Relaxed surfaces of TiVCu2 (P4/nmm)

Miller indices refer to the conventional cell with roughly a = 3.0 Å, c = 11.8 Å. A slab's termination, or an adsorbate's site, needn't be the most stable one. Unless it was free, the lattice is the bulk crystal's, which may come from another functional.

A (001) slab with H added as an adsorbate (Cu16HTi8V8), relaxed in r2SCAN with the first 16 atoms held:
33
Lattice="6.1114 0 0 0 6.1114 0 0 0 24.7861" pbc="T T F"
Cu 2.292 2.292 6.228
Cu 5.347 2.292 6.228
Cu 2.292 5.347 6.228
Cu 5.347 5.347 6.228
Cu 0.764 0.764 7.381
Cu 3.82 0.764 7.381
Cu 0.764 3.82 7.381
Cu 3.82 3.82 7.381
Ti 2.292 2.292 8.881
Ti 5.347 2.292 8.881
Ti 2.292 5.347 8.881
Ti 5.347 5.347 8.881
V 0.764 0.764 10.469
V 3.82 0.764 10.469
V 0.764 3.82 10.469
V 3.82 3.82 10.469
V 2.292 2.312 11.823
V 5.347 2.293 11.81
V 2.292 5.327 11.823
V 5.347 5.346 11.81
Ti 0.786 0.764 13.384
Ti 3.798 0.764 13.384
Ti 0.714 3.82 13.432
Ti 3.87 3.82 13.432
Cu 2.292 2.459 14.928
Cu 2.292 5.181 14.928
Cu 5.347 2.073 14.966
Cu 5.347 5.567 14.966
Cu 0.544 3.82 16.045
Cu 4.039 3.82 16.045
Cu 1.015 0.764 16.159
Cu 3.569 0.764 16.159
H 2.292 0.764 17.195

A (001) slab with H added as an adsorbate (Cu16HTi8V8), relaxed in r2SCAN with the first 16 atoms held:
33
Lattice="6.1114 0 0 0 6.1114 0 0 0 24.7861" pbc="T T F"
Cu 2.292 2.292 6.228
Cu 5.347 2.292 6.228
Cu 2.292 5.347 6.228
Cu 5.347 5.347 6.228
Cu 0.764 0.764 7.381
Cu 3.82 0.764 7.381
Cu 0.764 3.82 7.381
Cu 3.82 3.82 7.381
Ti 2.292 2.292 8.881
Ti 5.347 2.292 8.881
Ti 2.292 5.347 8.881
Ti 5.347 5.347 8.881
V 0.764 0.764 10.469
V 3.82 0.764 10.469
V 0.764 3.82 10.469
V 3.82 3.82 10.469
V 2.292 2.277 11.819
V 5.347 2.285 11.813
V 5.347 5.342 11.815
V 2.292 5.364 11.822
Ti 0.733 0.77 13.426
Ti 3.85 0.77 13.426
Ti 0.787 3.813 13.379
Ti 3.797 3.813 13.379
Cu 5.347 2.438 14.945
Cu 5.347 5.142 14.892
Cu 2.292 5.509 14.89
Cu 2.292 2.13 15.061
Cu 0.54 0.671 16.057
Cu 4.044 0.671 16.057
Cu 0.932 3.876 16.099
Cu 3.652 3.876 16.099
H 2.292 3.067 16.677

A (001) slab with H added as an adsorbate (Cu16HTi8V8), relaxed in r2SCAN with the first 16 atoms held:
33
Lattice="6.1114 0 0 0 6.1114 0 0 0 24.7861" pbc="T T F"
Cu 2.292 2.292 6.228
Cu 5.347 2.292 6.228
Cu 2.292 5.347 6.228
Cu 5.347 5.347 6.228
Cu 0.764 0.764 7.381
Cu 3.82 0.764 7.381
Cu 0.764 3.82 7.381
Cu 3.82 3.82 7.381
Ti 2.292 2.292 8.881
Ti 5.347 2.292 8.881
Ti 2.292 5.347 8.881
Ti 5.347 5.347 8.881
V 0.764 0.764 10.469
V 3.82 0.764 10.469
V 0.764 3.82 10.469
V 3.82 3.82 10.469
V 5.347 2.292 11.819
V 2.292 5.347 11.819
V 5.347 5.347 11.774
V 2.292 2.292 11.872
Ti 0.736 0.736 13.404
Ti 3.847 0.736 13.404
Ti 0.736 3.847 13.404
Ti 3.847 3.847 13.404
Cu 2.292 2.292 14.862
Cu 5.347 2.292 14.897
Cu 2.292 5.347 14.897
Cu 5.347 5.347 15.028
Cu 0.816 0.816 16.088
Cu 3.767 0.816 16.088
Cu 0.816 3.767 16.088
Cu 3.767 3.767 16.088
H 2.292 2.292 16.534

A (001) slab with OH added as an adsorbate (Cu16HOTi8V8), relaxed in r2SCAN with the first 16 atoms held:
34
Lattice="6.1114 0 0 0 6.1114 0 0 0 24.7861" pbc="T T F"
Cu 2.292 2.292 6.228
Cu 5.347 2.292 6.228
Cu 2.292 5.347 6.228
Cu 5.347 5.347 6.228
Cu 0.764 0.764 7.381
Cu 3.82 0.764 7.381
Cu 0.764 3.82 7.381
Cu 3.82 3.82 7.381
Ti 2.292 2.292 8.881
Ti 5.347 2.292 8.881
Ti 2.292 5.347 8.881
Ti 5.347 5.347 8.881
V 0.764 0.764 10.469
V 3.82 0.764 10.469
V 0.764 3.82 10.469
V 3.82 3.82 10.469
V 2.292 2.271 11.814
V 5.347 2.302 11.815
V 5.347 5.34 11.815
V 2.292 5.364 11.815
Ti 0.72 0.763 13.426
Ti 3.863 0.763 13.426
Ti 0.788 3.819 13.406
Ti 3.795 3.819 13.406
Cu 2.292 2.164 14.878
Cu 5.347 2.506 14.947
Cu 2.292 5.47 14.901
Cu 5.347 5.149 14.953
Cu 0.572 0.778 16.017
Cu 4.011 0.778 16.017
Cu 0.95 3.809 16.19
Cu 3.634 3.809 16.19
O 2.292 3.789 17.603
H 2.292 4.582 18.149

A (001) slab with OH added as an adsorbate (Cu16HOTi8V8), relaxed in r2SCAN with the first 16 atoms held:
34
Lattice="6.1114 0 0 0 6.1114 0 0 0 24.7861" pbc="T T F"
Cu 2.292 2.292 6.228
Cu 5.347 2.292 6.228
Cu 2.292 5.347 6.228
Cu 5.347 5.347 6.228
Cu 0.764 0.764 7.381
Cu 3.82 0.764 7.381
Cu 0.764 3.82 7.381
Cu 3.82 3.82 7.381
Ti 2.292 2.292 8.881
Ti 5.347 2.292 8.881
Ti 2.292 5.347 8.881
Ti 5.347 5.347 8.881
V 0.764 0.764 10.469
V 3.82 0.764 10.469
V 0.764 3.82 10.469
V 3.82 3.82 10.469
V 2.301 2.301 11.817
V 5.336 2.285 11.817
V 2.285 5.336 11.817
V 5.354 5.354 11.81
Ti 3.822 0.717 13.428
Ti 0.766 0.766 13.402
Ti 0.717 3.822 13.428
Ti 3.856 3.856 13.415
Cu 2.374 2.374 14.756
Cu 5.267 2.196 14.924
Cu 2.196 5.267 14.924
Cu 5.457 5.457 15.032
Cu 3.891 3.891 16.034
Cu 3.598 0.78 16.144
Cu 0.903 0.903 16.137
Cu 0.78 3.598 16.144
O 1.917 1.917 17.451
H 1.718 1.718 18.375
